Relaxed structures: InAs0.4375P0.5625/In0.75Ga0.25As on InP(001)

Each layer is strained to the substrate's lattice, and an alloy is one quasirandom cell.

A superlattice of the two layers (As33Ga5In43P15), relaxed in r2SCAN:
96
Lattice="8.3226 0 0 0 8.3226 0 0 0 36.4227" pbc="T T T"
In 4.194 8.304 0.795
In 8.29 8.316 0.769
In 0.012 4.166 0.864
In 4.152 4.179 0.852
P 2.088 4.174 2.347
P 6.238 4.174 2.312
As 2.077 8.311 2.319
P 6.246 8.308 2.291
In 2.119 2.114 3.836
In 6.212 2.076 3.756
In 6.244 6.245 3.796
In 2.08 6.209 3.874
P 4.193 2.084 5.304
As 8.299 2.084 5.327
P 4.189 6.239 5.305
P 8.297 6.237 5.309
In 4.207 -0.001 6.776
In 4.212 4.163 6.784
In 8.274 4.212 6.841
In 8.279 8.27 6.832
As 2.098 4.179 8.33
P 6.226 4.179 8.334
As 2.099 8.306 8.324
P 6.225 8.307 8.329
In 6.242 2.083 9.781
In 6.199 6.241 9.831
In 2.079 2.077 9.874
In 2.128 6.247 9.923
As 4.191 2.086 11.395
As 8.292 2.078 11.404
P 4.193 6.238 11.392
As 8.296 6.249 11.402
In 4.177 4.21 12.921
In 4.215 8.276 12.902
In 8.267 0.001 12.988
In 8.311 4.165 12.972
P 2.098 4.182 14.399
P 6.227 4.178 14.43
As 2.116 8.31 14.455
P 6.204 8.308 14.485
In 6.174 2.107 15.907
In 2.151 2.151 15.921
In 2.098 6.178 15.973
In 6.224 6.216 15.955
As 0 2.089 17.395
P 8.319 6.23 17.405
P 4.165 2.196 17.479
P 4.165 6.128 17.471
Ga 4.165 4.169 18.843
In 4.154 8.319 18.822
In 8.318 4.2 18.928
In 0.01 8.281 18.904
As 2.212 4.181 20.347
As 6.11 4.171 20.344
As 2.116 8.3 20.437
As 6.209 8.313 20.411
In 2.152 2.101 21.938
In 6.173 2.097 21.935
In 2.166 6.218 22.006
In 6.167 6.225 21.961
As 8.321 2.091 23.398
As 8.306 6.234 23.445
As 4.165 2.08 23.62
As 4.193 6.242 23.683
Ga 4.178 0.025 25.018
In 8.295 0.023 24.987
Ga 4.181 4.135 25.011
In 8.296 4.141 24.985
As 2.179 0.001 26.421
As 2.173 4.158 26.397
As 6.132 0.098 26.515
As 6.144 4.066 26.491
In 2.131 2.094 27.977
Ga 6.175 2.098 27.973
In 2.147 6.227 27.975
In 6.183 6.229 27.977
As 8.217 2.078 29.35
As 4.253 2.168 29.528
As 0.004 6.249 29.45
As 4.165 6.15 29.628
In 4.184 0.023 31.048
In 8.295 0.03 30.983
Ga 4.182 4.135 31.024
In 8.308 4.134 30.968
As 2.166 4.128 32.446
As 6.162 4.151 32.476
As 2.059 0.024 32.552
As 6.261 0.005 32.607
In 2.096 2.105 34.114
In 6.23 2.121 34.121
In 2.089 6.211 34.053
In 6.239 6.198 34.101
As 0.003 2.118 35.674
As 4.162 2.098 35.7
As 0.014 6.202 35.65
As 4.152 6.222 35.654
